Relaxed structures: Sr0.5Pb0.5SnO3/SrHfO3 on Sr0.5Pb0.5SnO3(001)

Each layer is strained to the substrate's lattice, and an alloy is one ordered cell. In a superlattice, the layers' middles were held while the interfaces relaxed.

Bulk Sr0.5Pb0.5SnO3, strained in its (001) plane, started from a⁻a⁻c⁻ tilts (Sr0.5Pb0.5SnO3), relaxed in r2SCAN:
{"group": "P2/c", "cell": {"a": 5.741, "b": 5.741, "c": 8.088, "beta": 90.0}, "sites": [["O", "2e", 0, 0.0716, 0.75], ["O", "2f", 0.5, 0.4326, 0.75], ["O", "4g", 0.2465, 0.2537, 0.0407], ["O", "4g", 0.2466, 0.2535, 0.4593], ["Pb", "2f", 0.5, 0.018, 0.25], ["Sn", "2a", 0, 0, 0], ["Sn", "2b", 0.5, 0.5, 0], ["Sr", "2e", 0, 0.4948, 0.25]]}

Bulk SrHfO3, strained in its (001) plane, started from a⁻a⁻c⁺ tilts (SrHfO3), relaxed in r2SCAN:
{"group": "Pnma", "cell": {"a": 5.741, "b": 8.204, "c": 5.741}, "sites": [["Hf", "4a", 0, 0, 0], ["O", "4c", 0.0145, 0.25, 0.0667], ["O", "8d", 0.2133, 0.0351, 0.7134], ["Sr", "4c", 0.0261, 0.75, 0.4952]]}

Bulk SrHfO3, strained in its (001) plane, started from a⁻a⁻c⁻ tilts (SrHfO3), relaxed in r2SCAN:
{"group": "C2/c", "cell": {"a": 10.046, "b": 5.741, "c": 5.741, "beta": 124.64}, "sites": [["Hf", "4c", 0.25, 0.25, 0], ["O", "4e", 0, 0.2898, 0.75], ["O", "8f", 0.2324, 0.0494, 0.6831], ["Sr", "4e", 0, 0.256, 0.25]]}

A superlattice of the two layers (13 Hf, 72 O, 6 Pb, 11 Sn and 18 Sr atoms), relaxed in r2SCAN:
120
Lattice="5.741 0 0 0 5.741 0 0 0 48.9814" pbc="T T T"
O 4.121 1.233 0.23
O 4.473 4.14 0.248
O 0.387 0.044 2.026
Pb 5.69 2.792 2.03
O 2.534 2.917 2.04
Sr 2.905 5.613 2.031
O 4.464 4.156 3.739
O 4.119 1.249 3.796
Sn 0.007 0.003 4.055
Sn 2.869 2.873 4.061
O 1.637 4.504 4.319
O 1.287 1.586 4.373
Sr 2.846 0.135 6.09
O 3.248 2.826 6.087
Pb 0.043 2.968 6.087
O 5.361 5.675 6.086
O 1.287 1.582 7.801
O 1.629 4.495 7.862
Sn 0 0 8.116
Sn 2.87 2.87 8.116
O 4.112 1.246 8.369
O 4.454 4.159 8.431
O 0.379 0.067 10.145
Pb 5.698 2.775 10.145
O 2.495 2.912 10.145
Sr 2.896 5.61 10.145
O 4.112 1.246 11.92
O 4.454 4.159 11.858
Sn 0 0 12.173
Sn 2.87 2.87 12.173
O 1.629 4.495 12.427
O 1.287 1.582 12.488
Sr 2.845 0.131 14.202
O 3.246 2.829 14.202
Pb 0.043 2.966 14.202
O 5.362 5.674 14.202
O 1.287 1.581 15.917
O 1.629 4.494 15.974
Sn 2.87 2.87 16.231
Sn 0 5.739 16.231
O 4.113 1.245 16.484
O 4.453 4.157 16.545
O 0.382 0.06 18.259
Pb 5.696 2.77 18.257
O 2.491 2.911 18.259
Sr 2.896 5.608 18.255
O 4.112 1.245 20.019
O 4.448 4.159 19.97
Sn 2.875 2.87 20.286
Sn 5.736 5.729 20.286
O 1.629 4.494 20.548
O 1.283 1.581 20.606
O 5.386 0.004 22.312
Sr 2.846 0.132 22.305
O 3.209 2.808 22.313
Pb 0.055 2.884 22.311
O 1.224 1.661 24.12
O 1.688 4.562 24.142
Hf 2.88 2.881 24.383
Hf 0.003 5.723 24.373
O 4.105 1.239 24.648
O 4.502 4.121 24.701
O 0.376 0.098 26.42
Sr 5.717 2.712 26.425
O 2.493 2.939 26.423
Sr 2.896 5.602 26.419
O 4.097 1.226 28.191
O 4.518 4.095 28.184
Hf 0 0.001 28.472
Hf 2.873 2.873 28.474
O 1.227 1.646 28.763
O 1.647 4.518 28.754
Sr 2.843 0.151 30.522
O 3.254 2.789 30.524
Sr 0.028 3.021 30.523
O 5.359 5.656 30.523
O 1.225 1.646 32.285
O 1.646 4.517 32.285
Hf 0 0 32.573
Hf 2.87 2.87 32.573
O 4.095 1.224 32.861
O 4.516 4.095 32.861
O 0.383 0.083 34.624
Sr 5.713 2.72 34.624
O 2.488 2.954 34.624
Sr 2.898 5.591 34.624
O 4.095 1.224 36.387
O 4.516 4.095 36.387
Hf 0 0 36.675
Hf 2.87 2.87 36.675
O 1.225 1.646 36.963
O 1.646 4.517 36.963
Sr 2.843 0.15 38.726
O 3.253 2.787 38.726
Sr 0.028 3.021 38.726
O 5.358 5.658 38.726
O 1.224 1.645 40.489
O 1.645 4.516 40.491
Hf 5.74 -0.001 40.778
Hf 2.87 2.869 40.776
O 4.094 1.222 41.064
O 4.516 4.093 41.065
O 0.377 0.084 42.831
Sr 5.713 2.719 42.83
O 2.489 2.95 42.826
Sr 2.896 5.588 42.83
O 4.088 1.217 44.601
O 4.516 4.09 44.595
Hf 2.865 2.866 44.874
Hf 0 5.737 44.882
O 1.216 1.651 45.161
O 1.649 4.519 45.151
Sr 2.841 0.126 46.933
O 3.237 2.805 46.926
Sr 0.017 3.01 46.937
O 5.364 5.65 46.93
O 1.273 1.573 48.651
O 1.595 4.469 48.689
Sn 5.74 0 48.964
Hf 2.86 2.858 48.962
